Crystal record: Ba2SrY4O9 (R3)

This crystal was built from Sr3Lu4O9 (R3; itself a constructed crystal) by replacing Lu by Y, then replacing 66.7% of the Sr by Ba in an ordered pattern.

How was it computed?
r2SCAN: meta-GGA DFT (our DFT code), gave the structure
G0W0@r2SCAN: many-body GW (VASP), at the r2SCAN geometry

Computing times, on virtual CPUs of a shared AMD EPYC server
Method | k-points | One run
r2SCAN (our DFT code) | 5×5×5 | 2.1 min on 1 CPU
DD-RSH-CAM (VASP) | 3×3×3 | not given
HSE06 (VASP) | 3×3×3 | not given
G0W0@r2SCAN (VASP) | 3×3×3 | not given
evGW0@PBEsol (VASP) | 2×2×2 | not given
One run is the wall time to compute the 16-atom cell from scratch, at fixed geometry with those k-points, plus any analysis of its bands, orbitals and charges, which differs between methods. One run of DD-RSH-CAM (VASP) leaves out the run for its permittivity.

The G0W0@r2SCAN gap is rough, as its basis and k-mesh aren't fully converged.

Where are the atoms?
The crystal is trigonal (R3). Its primitive cell in fractional coordinates:
a, b, c = 6.043, 6.043, 9.179 Å; α, β, γ = 90°, 109.22°, 120°
O 0.3317 0.9421 0.8932
O 0.5036 0.5615 0.8932
O 0.9511 0.3896 0.8932
O 0.6983 0.4187 0.5641
O 0.2846 0.8658 0.5641
O 0.1454 0.2795 0.5641
O 0.4279 0.0064 0.244
O 0.8225 0.8161 0.244
O 0.2376 0.4215 0.244
Ba 0.9939 0.997 0.9909
Ba 0.6671 0.8335 0.5006
Sr 0.8716 0.4358 0.3075
Y 0.3928 0.6964 0.0892
Y 0.1417 0.5709 0.7126
Y 0.5118 0.2559 0.7678
Y 0.2594 0.1297 0.3891

What does the calculation predict?
Property | r2SCAN | G0W0@r2SCAN
Band gap (eV) | 4.17 | 5.00
Formation energy (eV/atom) | −3.472 | n/a
Volume per atom (Å³) | 16.78 | n/a
Mean static permittivity | 16.7 | n/a

In r2SCAN the gap is nearly direct; the valence edge is mainly O p. The self-consistent evGW0@PBEsol in the program VASP gives a band gap of 5.06 eV. The hybrid DD-RSH-CAM in the program VASP disagrees on the band gap, giving 6.43 eV.

What is known of its stability?
At 0 K, r2SCAN finds no imaginary vibration at the zone centre. Its r2SCAN energy of mixing from Sr3Y4O9 and Ba3Y4O9 in the R3 structure is +13 meV/atom.